Relaxed structures from a DFT study of interstitial H in amorphous In-Sn oxide (In:Sn = 9:1)

They can include metastable forms and reference structures, such as a clean host or a free molecule. Learned potentials proposed many of the starting structures, and made any amorphous part.

A periodic cell (HIn54O93Sn6, charge +1), relaxed in r2SCAN:
154
Lattice="12.6427 0 0 0 12.6427 0 0 0 12.6427" pbc="T T T"
O 6.074 9.526 0.047
O 11.74 10.791 0.059
O 3.478 7.679 0.205
O 1.619 12.626 0.244
O 10.725 1.363 0.324
O 12.389 5.14 0.262
O 5.402 4.105 0.458
In 1.372 7.678 0.463
O 9.846 3.986 0.584
In 10.448 9.283 0.592
Sn 4.041 9.545 0.667
In 6.79 11.402 0.9
In 8.807 2.012 0.97
In 1.87 2.039 1.065
Sn 10.556 5.849 1.133
O 8.573 8.65 1.055
O 2.027 9.651 1.133
O 8.578 12.501 1.146
O 5.866 6.776 1.241
O 11.542 7.655 1.205
O 3.893 1.318 1.356
O 4.511 11.381 1.423
In 0.603 11.188 1.492
O 2.669 3.937 1.643
In 7.121 4.976 1.563
O 0.003 2.965 1.754
In 4.596 3.216 2.173
O 8.835 5.994 2.244
O 7.419 2.983 2.292
O 1.421 6.924 2.325
In 0.898 4.86 2.391
O 10.181 10.137 2.542
O 11.971 12.287 2.802
O 4.226 8.95 2.869
O 7.188 10.84 2.936
In 9.684 12.082 2.923
In 3.479 0.04 2.97
O 9.796 1.563 2.97
O 11.531 5.604 2.989
O 0.18 9.609 2.992
O 1.684 1.381 3.2
In 12.035 1.67 3.213
In 5.182 7.053 3.193
O 5.56 4.938 3.297
In 8.594 9.024 3.278
In 2.182 9.02 3.438
In 12.076 7.694 3.479
H 7.167 12.352 3.54
O 2.158 11.169 3.756
O 7.037 0.641 3.874
O 4.343 2.01 3.909
O 6.738 8.212 3.963
Sn 8.21 2.307 4.076
In 5.621 10.144 4.114
In 9.589 5.783 4.236
O 10.063 7.737 4.215
O 1.48 4.435 4.385
O 9.49 3.797 4.5
In 12.116 10.95 4.522
In 2.539 2.702 4.736
O 4.547 11.919 4.731
O 1.385 7.552 4.762
O 10.207 11.723 4.948
O 12.02 2.305 5.166
O 4.463 6.818 5.263
In 5.55 1.072 5.401
O 6.776 2.898 5.426
In 5.843 4.832 5.42
O 11.966 9.02 5.446
In 2.495 5.881 5.474
O 7.755 5.992 5.544
O 8.533 9.613 5.492
O 9.101 1.605 5.8
In 2.598 11.531 5.846
O 3.778 4.212 5.944
In 7.338 8.069 6.102
O 2.328 1.199 6.175
Sn 10.43 3.121 6.178
O 5.697 9.627 6.157
O 2.754 9.39 6.254
O 0.482 11.687 6.258
O 10.659 5.222 6.433
In 10.237 9.076 6.56
In 0.937 8.466 6.722
In 9.159 12.355 6.681
In 0.3 1.292 6.768
O 6.947 12.637 6.795
In 4.344 8.173 7.095
O 1.282 6.347 7.22
O 4.942 1.896 7.263
In 8.653 5.452 7.4
O 11.051 0.57 7.493
O 6.323 4.684 7.582
O 9.157 7.608 7.642
In 5.694 11.134 7.636
In 7.224 2.151 7.739
O 11.862 3.094 7.716
O 9.028 3.408 7.75
O 3.654 11.749 7.692
In 12.271 5.204 7.846
O 6.315 7.581 7.845
O 9.788 10.754 7.933
In 4.384 3.89 7.985
O 12.059 9.426 7.979
In 3.178 1.04 8.344
O 4.017 6.296 8.3
In 12.085 11.582 8.335
O 1.02 0.553 8.617
O 2.717 3.027 8.766
O 4.526 9.504 8.785
O 8.706 0.907 8.854
O 1.76 8.493 8.984
In 10.542 1.931 9.144
Sn 6.048 6.126 9.192
O 11.515 6.839 9.16
In 2.279 6.508 9.434
O 6.779 11.05 9.441
O 8.139 5.69 9.481
In 2.816 10.494 9.544
O 6.163 1.843 9.568
O 0.812 4.925 9.634
In 8.839 10.31 9.701
In 9.493 7.37 9.815
Sn 12.491 8.851 9.856
O 0.696 10.753 10.016
O 5.185 4.557 10.108
O 11.487 0.273 10.272
O 2.987 12.562 10.264
In 7.366 0.397 10.448
O 10.729 3.58 10.515
O 7.882 8.613 10.524
In 5.739 9.437 10.5
O 10.593 9.154 10.575
In 2.355 3.579 10.73
In 0.934 0.32 10.796
O 5.595 7.269 10.838
In 12.064 5.766 10.943
In 8.875 4.405 11.237
In 5.738 2.906 11.336
O 2.775 5.547 11.278
O 0.544 7.594 11.255
O 8.718 11.606 11.268
O 3.896 10.309 11.403
O 3.764 2.246 11.532
O 0.905 2.365 11.672
O 7.865 2.514 11.718
O 10.119 6.278 11.658
In 10.475 12.27 12.015
O 6.053 0.095 12.074
In 3.954 0.113 12.166
O 7.495 5.59 12.211
In 4.575 5.955 12.262
In 11.693 3.085 12.457
In 7.28 7.671 12.472

A periodic cell (HIn54O93Sn6, charge +1), relaxed in HSE06:
154
Lattice="12.6427 0 0 0 12.6427 0 0 0 12.6427" pbc="T T T"
O 6.063 9.526 0.052
O 11.698 10.769 0.098
O 3.484 7.687 0.238
O 10.689 1.356 0.284
O 12.375 5.111 0.252
O 1.56 12.63 0.254
O 5.384 4.125 0.449
In 1.396 7.704 0.462
O 9.856 3.973 0.569
In 10.43 9.287 0.697
Sn 4.04 9.561 0.662
In 6.781 11.392 0.919
In 8.8 2.006 0.965
In 1.828 2.013 1.087
Sn 10.554 5.818 1.13
O 8.543 8.689 1.089
O 2.026 9.663 1.143
O 5.872 6.778 1.244
O 11.488 7.63 1.219
O 8.544 12.509 1.182
O 3.856 1.322 1.351
O 4.492 11.395 1.401
In 7.106 4.965 1.549
In 0.58 11.189 1.498
O 2.628 3.919 1.599
O 12.622 2.935 1.756
In 4.541 3.24 2.147
O 8.83 5.955 2.219
O 7.457 2.995 2.297
O 1.37 6.915 2.297
In 0.881 4.845 2.373
O 10.157 10.163 2.6
O 11.976 12.288 2.829
O 4.22 8.956 2.87
In 9.678 12.11 2.934
In 3.475 0.047 2.972
O 9.809 1.574 2.974
O 11.53 5.576 2.973
O 0.169 9.611 2.998
O 7.145 10.849 2.953
O 1.688 1.383 3.217
In 12.036 1.668 3.243
In 5.19 7.066 3.192
O 5.537 4.947 3.287
In 8.581 9.039 3.32
In 2.175 9.039 3.419
In 12.081 7.671 3.453
H 7.159 12.367 3.541
O 2.193 11.159 3.767
O 7.07 0.644 3.904
O 4.345 2.03 3.889
O 6.722 8.225 3.976
Sn 8.228 2.316 4.079
O 10.071 7.71 4.142
In 5.596 10.15 4.124
In 9.564 5.78 4.203
O 1.533 4.441 4.344
O 9.488 3.811 4.527
In 12.068 10.921 4.532
In 2.554 2.705 4.744
O 1.405 7.574 4.737
O 4.548 11.948 4.726
O 10.185 11.727 4.954
O 12.009 2.312 5.185
O 4.449 6.831 5.251
In 5.562 1.089 5.388
O 6.783 2.903 5.406
In 5.841 4.827 5.401
In 2.5 5.889 5.457
O 7.757 5.999 5.536
O 11.934 8.993 5.453
O 8.554 9.551 5.496
O 9.122 1.608 5.803
O 3.782 4.222 5.947
In 2.596 11.525 5.851
In 7.321 8.059 6.102
O 2.311 1.221 6.181
Sn 10.422 3.135 6.196
O 5.691 9.649 6.16
O 0.485 11.686 6.23
O 2.733 9.396 6.312
O 10.662 5.209 6.475
In 10.233 9.066 6.607
In 0.925 8.45 6.699
In 9.18 12.365 6.697
O 6.958 0.003 6.808
In 0.292 1.289 6.766
In 4.341 8.193 7.1
O 1.262 6.335 7.183
O 4.957 1.897 7.256
In 8.643 5.451 7.393
O 11.077 0.533 7.517
O 6.306 4.734 7.547
In 5.699 11.146 7.643
In 7.246 2.117 7.741
O 11.845 3.079 7.73
O 8.991 3.412 7.726
O 9.165 7.589 7.66
O 3.668 11.77 7.681
O 6.311 7.608 7.845
In 12.268 5.199 7.865
O 9.753 10.737 7.925
In 4.41 3.88 7.97
O 12.083 9.437 7.968
In 3.178 1.044 8.331
O 4.021 6.327 8.286
In 12.143 11.57 8.325
O 1.043 0.547 8.608
O 2.762 3.024 8.792
O 4.524 9.524 8.789
O 8.731 0.907 8.864
O 1.745 8.453 9.011
In 10.563 1.904 9.156
Sn 6.048 6.139 9.169
O 11.534 6.839 9.171
In 2.294 6.484 9.406
O 6.783 11.036 9.442
O 8.13 5.695 9.472
O 6.206 1.837 9.566
O 0.817 4.939 9.64
In 2.82 10.48 9.564
In 8.843 10.299 9.708
In 9.495 7.36 9.82
Sn 12.492 8.834 9.84
O 0.713 10.733 10.001
O 5.209 4.554 10.053
O 11.537 0.272 10.278
O 2.996 12.55 10.284
In 7.37 0.378 10.443
O 10.709 3.537 10.517
O 7.89 8.611 10.548
O 10.595 9.151 10.498
In 5.742 9.427 10.5
In 2.389 3.576 10.748
In 0.963 0.331 10.793
O 5.599 7.263 10.823
In 12.088 5.794 10.96
In 8.884 4.41 11.243
O 2.815 5.546 11.248
O 8.754 11.63 11.243
In 5.765 2.945 11.303
O 0.5 7.632 11.302
O 3.894 10.257 11.393
O 3.82 2.25 11.507
O 10.13 6.255 11.641
O 0.928 2.372 11.671
O 7.844 2.55 11.739
In 10.511 12.26 11.985
O 6.067 0.05 12.063
In 3.987 0.157 12.162
O 7.512 5.607 12.218
In 4.584 5.989 12.26
In 11.688 3.066 12.444
In 7.291 7.681 12.492

A periodic cell (HIn54O93Sn6, charge -1), relaxed in r2SCAN:
154
Lattice="12.6427 0 0 0 12.6427 0 0 0 12.6427" pbc="T T T"
O 6.131 9.556 0.019
O 11.896 10.796 0.128
O 1.727 0.015 0.209
O 3.462 7.707 0.229
O 10.509 1.436 0.27
O 12.357 5.153 0.305
O 5.406 4.191 0.432
In 1.314 7.781 0.517
O 9.802 4.066 0.621
Sn 4.078 9.572 0.655
In 6.966 11.457 0.755
In 8.642 2.089 0.957
O 9.133 11.46 1.03
In 1.874 2.024 1.113
Sn 10.521 5.969 1.138
In 10.471 9.612 1.054
O 2.077 9.694 1.105
H 7.415 0.695 1.202
O 8.759 8.463 1.178
O 3.99 1.379 1.286
O 5.877 6.861 1.26
O 11.54 7.761 1.264
O 4.571 11.416 1.352
O 2.66 3.928 1.644
In 7.114 5.077 1.586
In 0.77 11.26 1.578
O 12.603 2.895 1.808
In 4.637 3.247 2.143
O 8.836 6.022 2.341
O 1.452 6.898 2.322
O 7.356 3.125 2.377
In 0.882 4.844 2.392
O 7.245 10.635 2.795
O 12.091 12.286 2.804
In 3.62 0.069 2.903
O 9.611 1.401 2.89
O 4.236 8.991 2.875
O 11.534 5.617 2.979
O 0.242 9.578 3.002
O 10.206 10.096 3.081
O 1.847 1.341 3.161
In 11.729 1.604 3.159
In 5.104 7.079 3.193
In 8.989 11.934 3.211
O 5.488 4.993 3.307
In 8.583 8.775 3.313
In 12.096 7.684 3.521
In 2.215 9.033 3.549
O 2.258 11.188 3.621
O 4.464 2.027 3.886
O 7.256 0.53 3.981
O 6.695 8.148 4.013
Sn 8.167 2.293 4.101
In 5.694 10.191 4.072
In 9.651 5.692 4.279
O 9.571 3.698 4.441
O 1.496 4.387 4.383
O 10.09 7.642 4.364
In 11.848 10.922 4.408
In 2.609 2.664 4.682
O 4.581 11.915 4.704
O 1.349 7.481 4.774
O 10.111 11.937 5.012
O 11.938 2.256 5.115
O 4.407 6.82 5.276
In 5.662 1.009 5.356
In 5.813 4.872 5.426
O 11.961 9.039 5.432
O 6.765 2.954 5.489
In 2.476 5.822 5.512
O 8.523 9.594 5.491
O 7.767 5.972 5.564
In 2.525 11.565 5.726
O 9.012 1.705 5.952
O 3.787 4.186 5.977
O 2.277 1.172 6.113
In 7.322 8.07 6.112
O 2.722 9.39 6.074
O 5.677 9.632 6.114
Sn 10.44 3.133 6.211
O 0.401 11.671 6.16
O 10.693 5.226 6.393
In 10.235 9.054 6.551
In 0.254 1.234 6.676
In 0.932 8.461 6.692
In 9.129 12.41 6.781
O 6.936 12.619 6.847
In 4.316 8.198 7.053
O 4.858 1.784 7.186
O 1.277 6.34 7.24
In 8.683 5.524 7.427
O 11.06 0.581 7.546
In 7.336 2.269 7.628
O 6.308 4.71 7.582
In 5.63 11.137 7.588
O 3.556 11.691 7.619
O 11.896 3.09 7.705
O 9.165 7.628 7.672
O 9.102 3.531 7.814
O 6.311 7.619 7.839
In 12.278 5.191 7.867
O 9.834 10.755 7.917
In 4.466 3.737 8.002
O 12.089 9.385 7.951
In 3.105 1.002 8.263
O 4.011 6.382 8.28
In 12.098 11.547 8.279
O 0.984 0.542 8.574
O 4.521 9.521 8.743
O 8.732 0.99 8.771
O 2.722 3.005 8.757
O 1.779 8.498 8.96
In 10.606 1.921 9.211
Sn 6.005 6.16 9.163
O 11.515 6.798 9.17
O 6.798 11.025 9.347
O 6.218 2.021 9.431
In 2.298 6.51 9.441
O 8.114 5.75 9.502
In 2.811 10.49 9.527
O 0.832 4.918 9.647
In 8.881 10.358 9.709
In 9.506 7.411 9.85
Sn 12.506 8.849 9.848
O 0.691 10.753 9.98
O 5.141 4.596 10.067
In 7.301 0.429 10.245
O 2.979 12.556 10.221
O 11.511 0.302 10.367
O 10.607 9.197 10.435
O 10.752 3.613 10.544
In 5.76 9.46 10.466
O 7.909 8.675 10.571
In 2.357 3.572 10.726
In 0.94 0.322 10.792
O 5.589 7.302 10.812
In 12.093 5.755 10.968
O 8.767 11.841 11.08
In 8.881 4.477 11.243
In 5.746 2.985 11.284
O 2.795 5.543 11.272
O 0.571 7.599 11.254
O 3.818 2.249 11.443
O 3.911 10.264 11.362
O 0.894 2.389 11.711
O 7.813 2.657 11.673
O 10.151 6.313 11.657
O 6.031 12.597 11.828
In 3.977 0.138 12.126
In 10.493 12.218 12.131
O 7.542 5.698 12.253
In 4.575 6.032 12.266
In 11.643 3.093 12.523
In 7.344 7.767 12.517

A periodic cell (HIn54O93Sn6, charge -1), relaxed in HSE06:
154
Lattice="12.6427 0 0 0 12.6427 0 0 0 12.6427" pbc="T T T"
O 6.12 9.555 0.017
O 11.825 10.789 0.133
O 1.686 0.006 0.218
O 3.501 7.714 0.221
O 10.496 1.444 0.329
O 12.345 5.129 0.293
O 5.4 4.189 0.438
In 1.395 7.748 0.456
O 9.814 4.062 0.611
Sn 4.09 9.583 0.643
In 6.945 11.453 0.777
In 8.63 2.101 0.976
O 9.088 11.483 1.023
In 1.842 1.994 1.143
Sn 10.524 5.938 1.135
In 10.412 9.611 1.062
O 2.08 9.678 1.115
H 7.387 0.725 1.214
O 8.677 8.525 1.212
O 3.958 1.371 1.291
O 5.876 6.847 1.264
O 11.431 7.751 1.294
O 4.551 11.422 1.342
In 0.715 11.239 1.527
O 2.626 3.91 1.614
In 7.105 5.07 1.583
O 12.59 2.872 1.823
In 4.584 3.26 2.129
O 8.837 6.002 2.315
O 1.4 6.897 2.262
O 7.406 3.153 2.404
In 0.869 4.831 2.381
O 7.21 10.671 2.822
O 12.14 12.301 2.826
In 3.605 0.063 2.915
O 9.605 1.398 2.922
O 4.238 8.98 2.856
O 11.54 5.599 2.97
O 0.203 9.595 2.961
O 10.169 10.136 3.071
O 1.879 1.34 3.184
In 11.7 1.601 3.174
In 5.121 7.081 3.198
In 8.953 11.953 3.226
O 5.472 4.995 3.311
In 8.573 8.799 3.338
In 2.186 9.036 3.421
In 12.077 7.687 3.46
O 2.293 11.144 3.671
O 4.472 2.057 3.883
O 7.259 0.562 4.004
O 6.683 8.167 4.014
Sn 8.176 2.307 4.123
In 5.663 10.19 4.078
In 9.637 5.696 4.249
O 1.55 4.399 4.349
O 10.092 7.631 4.311
In 11.825 10.92 4.389
O 9.562 3.717 4.47
In 2.625 2.665 4.7
O 1.388 7.53 4.707
O 4.59 11.938 4.697
O 10.094 11.919 5.02
O 11.921 2.251 5.129
O 4.408 6.829 5.273
In 5.665 1.023 5.361
In 5.806 4.864 5.422
O 11.931 9.04 5.405
O 6.778 2.954 5.513
In 2.488 5.846 5.481
O 8.523 9.543 5.489
O 7.763 5.981 5.561
In 2.537 11.531 5.75
O 9.044 1.708 5.963
O 3.783 4.201 5.985
O 2.256 1.183 6.12
In 7.292 8.062 6.103
O 5.664 9.647 6.116
O 0.412 11.66 6.147
Sn 10.44 3.158 6.222
O 2.708 9.389 6.233
O 10.712 5.229 6.406
In 0.912 8.441 6.627
In 10.228 9.042 6.553
In 0.245 1.232 6.676
In 9.162 12.42 6.802
O 6.951 12.63 6.861
In 4.311 8.213 7.081
O 4.843 1.781 7.186
O 1.259 6.351 7.181
In 8.689 5.543 7.414
O 11.099 0.528 7.588
In 7.374 2.257 7.629
O 6.276 4.737 7.568
In 5.642 11.146 7.592
O 3.58 11.713 7.622
O 11.88 3.084 7.716
O 9.178 7.62 7.679
O 9.08 3.56 7.78
O 6.31 7.629 7.837
In 12.288 5.196 7.868
O 12.119 9.339 7.926
O 9.834 10.73 7.899
In 4.475 3.722 7.988
In 12.173 11.491 8.206
In 3.094 1.003 8.257
O 4.013 6.409 8.29
O 0.995 0.534 8.569
O 8.768 1.006 8.772
O 2.761 2.998 8.798
O 4.534 9.548 8.758
Sn 6.007 6.161 9.146
O 1.786 8.466 9.058
In 10.645 1.898 9.23
O 11.52 6.775 9.174
O 6.818 11.013 9.341
O 6.273 2.009 9.427
In 2.318 6.493 9.445
O 8.108 5.753 9.489
In 2.812 10.475 9.545
O 0.852 4.937 9.639
In 8.904 10.338 9.699
Sn 12.511 8.819 9.829
In 9.506 7.396 9.85
O 0.674 10.741 9.936
O 5.162 4.599 10.056
In 7.311 0.396 10.224
O 2.971 12.543 10.244
O 10.616 9.17 10.383
O 11.543 0.399 10.469
In 5.772 9.457 10.467
O 10.753 3.6 10.554
O 7.924 8.678 10.586
In 0.951 0.337 10.788
In 2.397 3.569 10.759
O 5.603 7.298 10.796
In 12.087 5.737 10.964
O 8.819 11.853 11.022
In 5.78 3.001 11.262
In 8.89 4.486 11.254
O 2.821 5.543 11.278
O 0.494 7.6 11.296
O 3.877 2.245 11.429
O 3.911 10.236 11.359
O 10.148 6.297 11.646
O 0.928 2.405 11.731
O 7.813 2.695 11.7
O 6.047 12.564 11.82
In 3.999 0.169 12.126
In 4.611 6.035 12.25
In 10.471 12.25 12.152
O 7.542 5.706 12.259
In 11.645 3.07 12.521
In 7.341 7.766 12.527

A periodic cell (HIn54O93Sn6, charge +1), relaxed in r2SCAN:
154
Lattice="12.6427 0 0 0 12.6427 0 0 0 12.6427" pbc="T T T"
O 6.054 9.427 0.018
O 11.867 10.792 0.131
O 3.444 7.61 0.233
O 1.72 12.628 0.192
O 10.619 1.32 0.32
O 12.404 5.112 0.251
O 5.413 4.127 0.438
In 1.316 7.636 0.471
O 9.873 3.987 0.58
Sn 4 9.481 0.624
In 6.646 11.287 0.811
In 10.591 9.419 0.931
In 8.805 2.118 0.991
In 1.912 2.006 1.076
Sn 10.579 5.865 1.107
O 8.688 8.681 1.056
O 2.013 9.602 1.116
O 5.899 6.801 1.227
O 11.602 7.652 1.186
O 4.012 1.318 1.316
O 4.495 11.331 1.351
O 7.831 0.248 1.46
O 2.68 3.908 1.63
In 7.113 5.014 1.561
In 0.77 11.248 1.58
O 12.639 2.875 1.76
H 7.267 0.556 2.22
In 4.628 3.222 2.157
O 8.85 6.012 2.211
O 7.417 3.057 2.337
O 1.436 6.864 2.329
In 0.898 4.794 2.384
O 10.05 10.382 2.735
O 4.224 8.938 2.846
O 7.196 10.652 2.822
O 12.148 12.276 2.845
In 3.579 0.055 2.94
O 9.696 1.426 2.982
O 11.545 5.554 2.955
O 0.131 9.559 2.955
O 1.829 1.354 3.153
In 11.838 1.599 3.165
In 5.143 7.048 3.166
In 8.568 8.9 3.235
O 5.538 4.957 3.292
In 2.175 9.007 3.422
In 8.928 12.023 3.411
In 12.149 7.606 3.504
O 2.242 11.138 3.625
O 4.452 2.022 3.901
O 7.213 0.608 3.96
O 6.714 8.149 3.979
Sn 8.201 2.356 4.13
O 10.106 7.709 4.07
In 5.638 10.132 4.097
In 9.603 5.77 4.213
O 9.574 3.777 4.44
O 1.499 4.406 4.379
In 11.872 10.903 4.41
In 2.599 2.68 4.683
O 1.37 7.538 4.748
O 4.587 11.914 4.699
O 12.005 2.283 5.109
O 10.104 11.767 5.133
O 4.444 6.815 5.259
In 5.645 1.038 5.384
In 5.834 4.863 5.42
O 11.903 9.005 5.434
O 8.563 9.548 5.434
O 6.794 2.958 5.49
In 2.492 5.862 5.471
O 7.791 5.972 5.54
In 2.564 11.525 5.753
O 9.1 1.675 5.888
O 3.786 4.207 5.934
O 2.345 1.167 6.107
In 7.346 8.057 6.094
O 5.724 9.634 6.142
Sn 10.475 3.15 6.168
O 2.75 9.385 6.175
O 0.435 11.662 6.15
O 10.685 5.247 6.389
In 10.222 9.154 6.629
In 0.313 1.25 6.666
In 0.923 8.492 6.675
O 6.961 0.012 6.861
In 9.157 12.456 6.883
In 4.346 8.181 7.06
O 4.95 1.89 7.231
O 1.292 6.378 7.2
In 8.701 5.488 7.405
O 11.1 0.599 7.527
O 6.332 4.675 7.59
In 5.715 11.132 7.643
O 3.651 11.715 7.616
In 7.247 2.253 7.728
O 11.917 3.119 7.675
O 9.167 7.628 7.65
O 9.096 3.46 7.8
In 12.298 5.227 7.818
O 6.318 7.57 7.819
In 4.382 3.876 7.971
O 12.086 9.428 7.959
O 9.797 10.781 8.035
In 3.202 1.017 8.253
O 4.019 6.304 8.28
In 12.147 11.575 8.273
O 1.059 0.531 8.538
O 2.726 2.993 8.748
O 4.569 9.516 8.744
O 8.765 0.938 8.889
O 1.788 8.513 8.956
In 10.612 1.987 9.132
O 11.524 6.826 9.146
Sn 6.051 6.122 9.169
In 2.295 6.525 9.437
O 6.223 1.89 9.547
O 8.153 5.713 9.481
In 2.835 10.479 9.497
O 6.848 11.041 9.456
O 0.836 4.923 9.603
In 9.521 7.398 9.818
Sn 12.52 8.857 9.843
In 8.884 10.357 9.847
O 0.709 10.767 9.991
O 5.178 4.565 10.093
O 3.041 12.54 10.196
O 11.575 0.334 10.255
In 7.406 0.431 10.452
O 10.767 3.589 10.535
O 10.631 9.184 10.515
In 5.759 9.412 10.47
O 7.915 8.622 10.568
In 1.021 0.343 10.725
In 2.358 3.575 10.704
O 5.607 7.262 10.804
In 12.08 5.731 10.92
In 8.888 4.418 11.213
O 0.584 7.564 11.21
In 5.736 2.931 11.311
O 2.792 5.532 11.255
O 3.883 10.213 11.356
O 3.773 2.244 11.501
O 8.764 11.675 11.473
O 10.144 6.266 11.646
O 0.915 2.351 11.664
O 7.857 2.538 11.723
O 6.007 12.581 11.913
In 10.677 12.234 11.952
In 3.95 0.121 12.121
O 7.525 5.603 12.208
In 4.595 5.963 12.232
In 11.7 3.034 12.474
In 7.366 7.677 12.486

A periodic cell (HIn54O93Sn6, charge +1), relaxed in HSE06:
154
Lattice="12.6427 0 0 0 12.6427 0 0 0 12.6427" pbc="T T T"
O 6.047 9.436 0.027
O 12.393 5.087 0.245
O 11.808 10.794 0.156
O 1.686 12.63 0.201
O 10.597 1.323 0.311
O 3.439 7.616 0.267
O 5.399 4.148 0.432
In 1.32 7.659 0.473
O 9.887 3.98 0.57
Sn 3.997 9.489 0.621
In 6.611 11.296 0.839
In 8.8 2.128 0.988
In 10.576 9.409 0.982
In 1.872 1.982 1.109
Sn 10.581 5.845 1.105
O 8.673 8.693 1.087
O 2.011 9.617 1.125
O 5.902 6.806 1.233
O 11.568 7.639 1.188
O 3.98 1.32 1.317
O 4.475 11.335 1.346
O 7.811 0.259 1.458
O 2.643 3.89 1.593
In 7.103 5.013 1.551
In 0.731 11.246 1.559
O 12.618 2.849 1.773
In 4.579 3.242 2.132
H 7.271 0.572 2.227
O 8.854 5.977 2.196
O 7.46 3.08 2.346
O 1.395 6.855 2.306
In 0.888 4.782 2.374
O 10.03 10.402 2.75
O 4.219 8.94 2.85
O 7.178 10.671 2.841
In 3.566 0.059 2.949
O 11.548 5.54 2.943
O 0.117 9.564 2.945
O 12.188 12.284 2.882
O 9.692 1.423 2.988
O 1.853 1.359 3.175
In 11.811 1.596 3.188
In 5.153 7.06 3.172
O 5.521 4.967 3.285
In 8.567 8.917 3.263
In 2.165 9.028 3.396
In 8.912 12.036 3.422
In 12.156 7.595 3.475
O 2.267 11.124 3.669
O 4.461 2.051 3.888
O 7.224 0.632 3.96
O 10.118 7.691 4.011
O 6.706 8.168 3.981
Sn 8.215 2.367 4.135
In 5.62 10.138 4.1
In 9.59 5.771 4.188
O 1.552 4.414 4.346
In 11.853 10.894 4.413
O 9.571 3.789 4.467
In 2.619 2.683 4.698
O 1.389 7.564 4.719
O 4.598 11.938 4.685
O 11.987 2.28 5.126
O 10.089 11.76 5.129
O 4.434 6.826 5.251
In 5.653 1.053 5.371
In 5.83 4.855 5.405
O 11.883 9.002 5.432
O 8.58 9.494 5.437
O 6.806 2.959 5.488
In 2.499 5.872 5.46
O 7.797 5.983 5.529
In 2.567 11.517 5.772
O 9.12 1.67 5.889
O 3.791 4.218 5.947
O 2.326 1.186 6.117
In 7.328 8.048 6.088
O 5.715 9.649 6.138
O 0.443 11.661 6.149
Sn 10.465 3.16 6.187
O 2.73 9.389 6.257
O 10.688 5.235 6.423
In 0.908 8.474 6.649
In 0.302 1.248 6.67
In 10.22 9.131 6.652
O 6.973 0.014 6.859
In 9.183 12.451 6.89
In 4.343 8.198 7.071
O 4.961 1.881 7.226
O 1.268 6.37 7.161
In 8.687 5.486 7.397
O 11.125 0.555 7.556
O 6.317 4.729 7.552
In 5.716 11.14 7.64
O 3.668 11.739 7.608
In 7.277 2.211 7.718
O 11.896 3.106 7.689
O 9.177 7.607 7.664
O 9.063 3.464 7.774
In 12.296 5.222 7.835
O 6.319 7.6 7.821
O 12.104 9.416 7.948
In 4.418 3.854 7.962
O 9.77 10.752 8.016
In 3.194 1.021 8.245
In 12.21 11.55 8.247
O 4.022 6.345 8.272
O 1.073 0.531 8.538
O 4.567 9.54 8.748
O 2.77 2.99 8.773
O 8.784 0.93 8.885
O 1.779 8.478 9.002
In 10.628 1.959 9.146
Sn 6.048 6.137 9.147
O 11.537 6.817 9.158
In 2.312 6.506 9.422
O 6.847 11.025 9.445
O 6.273 1.888 9.542
O 8.143 5.714 9.473
In 2.832 10.457 9.524
O 0.847 4.936 9.607
In 9.52 7.38 9.821
Sn 12.517 8.831 9.829
In 8.885 10.334 9.831
O 5.204 4.555 10.031
O 0.708 10.747 9.969
O 3.035 12.521 10.218
O 11.608 0.362 10.292
In 7.391 0.392 10.426
O 10.753 3.558 10.538
O 10.63 9.165 10.461
In 5.759 9.402 10.47
O 7.918 8.618 10.584
In 1.033 0.354 10.726
In 2.393 3.57 10.722
O 5.603 7.255 10.792
In 12.098 5.742 10.932
In 8.898 4.428 11.223
O 2.835 5.527 11.23
In 5.771 2.969 11.281
O 0.542 7.583 11.252
O 3.879 10.151 11.349
O 8.787 11.687 11.409
O 3.836 2.25 11.471
O 10.156 6.249 11.636
O 0.942 2.362 11.674
O 7.844 2.585 11.744
In 10.669 12.244 11.942
O 6.005 12.543 11.902
In 3.965 0.174 12.117
O 7.543 5.626 12.219
In 4.6 5.998 12.242
In 11.699 3.02 12.466
In 7.372 7.691 12.507
